Relaxed surfaces of Pt2CoPd2 (P2/m)

Miller indices refer to the conventional cell with roughly a = 4.7 Å, b = 2.7 Å, c = 11.2 Å, beta = 98.1°. A slab's termination, or an adsorbate's site, needn't be the most stable one. Unless it was free, the lattice is the bulk crystal's, which may come from another functional.

A (001) slab (2 Co, 4 Pd and 4 Pt atoms, net moment 7.1 μB), relaxed in r2SCAN:
10
Lattice="2.7573 0 0 0 4.7277 0 0 0 23.1487" pbc="T T F"
Pd 0 1.566 7.145
Pd 1.379 3.898 7.195
Co 0 3.116 9.312
Pt 1.379 0.785 9.359
Pt 0 0 11.574
Pt 1.379 2.364 11.574
Co 0 1.612 13.837
Pt 1.379 3.943 13.79
Pd 1.379 0.829 15.954
Pd 0 3.162 16.004

A (11-2) slab (10 Co, 20 Pd and 20 Pt atoms, net moment 34.9 μB), relaxed in r2SCAN:
50
Lattice="5.473 0 0 1.3862 11.8497 0 0 0 23.2915" pbc="T T F"
Pd 2.722 4.668 7.102
Pd 5.478 4.666 7.141
Pd 1.366 7.188 7.14
Pd 4.109 7.188 7.135
Pt 0.002 0.001 7.169
Pt 4.14 2.348 7.195
Pt 2.784 9.539 7.225
Pt 4.136 11.83 7.199
Co 1.342 2.347 7.286
Co 5.465 9.521 7.302
Pt 1.338 0.8 9.449
Pt 4.077 0.795 9.434
Pt 2.697 3.184 9.403
Co 5.411 3.213 9.353
Pd 1.335 5.538 9.357
Pd 4.088 5.5 9.384
Pd 2.717 7.926 9.422
Pd 5.434 7.969 9.395
Co 4.075 10.283 9.416
Pt 1.366 10.288 9.462
Pt 2.695 1.608 11.646
Pt 5.431 1.608 11.646
Pt 1.311 3.977 11.604
Co 4.068 4.004 11.61
Pd 5.42 6.329 11.615
Pd 4.069 8.779 11.631
Pd 2.707 6.287 11.661
Pd 1.356 8.737 11.676
Co 2.708 11.062 11.682
Pt 5.464 11.089 11.688
Pt 4.051 2.416 13.843
Pt 5.41 4.778 13.829
Pt 2.692 0.033 13.889
Co 5.451 0.003 13.938
Pt 1.313 2.421 13.858
Co 2.701 4.783 13.875
Pd 1.341 7.097 13.896
Pd 4.059 7.14 13.87
Pd 5.441 9.528 13.934
Pd 2.688 9.566 13.908
Co 4.047 0.87 16.005
Co 1.31 5.545 15.99
Pt 1.25 0.868 16.096
Pt 2.64 3.236 16.093
Pt 5.387 3.216 16.123
Pt 3.992 5.527 16.067
Pd 2.667 7.878 16.157
Pd 5.41 7.878 16.152
Pd 1.298 10.4 16.15
Pd 4.053 10.398 16.189

A (201) slab (10 Co, 20 Pd and 20 Pt atoms, net moment 34.8 μB), relaxed in r2SCAN:
50
Lattice="2.7573 0 0 0 23.6183 0 0 0 23.26" pbc="T T F"
Pd 1.379 3.773 7.083
Pd 0 6.329 7.122
Pd 0 15.746 7.146
Pd 1.379 18.244 7.136
Co 0 1.486 7.22
Pt 1.379 8.721 7.229
Pt 0 11.021 7.193
Pt 1.379 22.832 7.178
Pt 1.379 13.403 7.256
Co 0 20.521 7.348
Pd 0 4.692 9.331
Co 0 14.224 9.347
Pt 1.379 2.36 9.389
Pd 1.379 7.114 9.404
Co 0 9.436 9.393
Pt 1.379 11.788 9.441
Pd 1.379 16.504 9.382
Pd 0 18.921 9.398
Pt 0 23.609 9.424
Pt 1.379 21.266 9.492
Pt 1.379 0.776 11.63
Co 0 3.157 11.556
Pd 1.379 5.445 11.569
Pd 0 7.887 11.608
Pt 0 12.586 11.63
Pt 1.379 14.947 11.602
Pt 1.379 10.224 11.658
Pd 0 17.284 11.652
Pd 1.379 19.726 11.691
Co 0 22.014 11.704
Pt 0 1.562 13.836
Pt 1.379 3.905 13.768
Pt 1.379 13.383 13.819
Pd 0 6.25 13.862
Pd 1.379 8.667 13.878
Co 0 10.947 13.913
Co 0 15.735 13.867
Pd 1.379 18.058 13.856
Pd 0 20.479 13.929
Pt 1.379 22.811 13.871
Co 0 4.651 15.912
Co 0 0.067 16.04
Pt 1.379 11.768 16.004
Pt 1.379 16.45 16.031
Pt 1.379 2.339 16.082
Pd 1.379 6.928 16.124
Pd 0 9.425 16.114
Pt 0 14.151 16.067
Pd 0 18.843 16.138
Pd 1.379 21.399 16.177

A (100) slab (6 Co, 12 Pd and 12 Pt atoms, net moment 20.5 μB), relaxed in r2SCAN with the first 12 atoms held:
30
Lattice="2.7573 0 0 0 11.2564 0 0 0 27.8823" pbc="T T F"
Pd 0 4.605 11.373
Pd 1.379 6.996 11.825
Co 0 9.241 12.305
Pt 1.379 0.318 12.758
Co 0 2.652 13.211
Pd 1.379 4.897 13.692
Pd 0 7.288 14.144
Pt 1.379 9.584 14.629
Pt 0 0.636 15.101
Pt 1.379 2.945 15.572
Pd 0 5.241 16.058
Pd 1.379 7.632 16.509
Pd 1.379 6.69 7.137
Co 0 8.756 7.789
Pt 1.379 11.031 8.078
Co 0 1.974 8.6
Pd 1.379 4.225 8.899
Pd 0 6.619 9.453
Pt 1.379 8.952 10.001
Pt 0 0.01 10.436
Pt 1.379 2.332 10.89
Co 0 9.855 16.989
Pt 1.379 0.943 17.417
Co 0 3.269 17.892
Pd 1.379 5.564 18.337
Pd 0 7.903 18.961
Pt 1.379 10.187 19.22
Pt 0 1.237 19.764
Pt 1.379 3.474 20.137
Pd 0 5.738 20.662
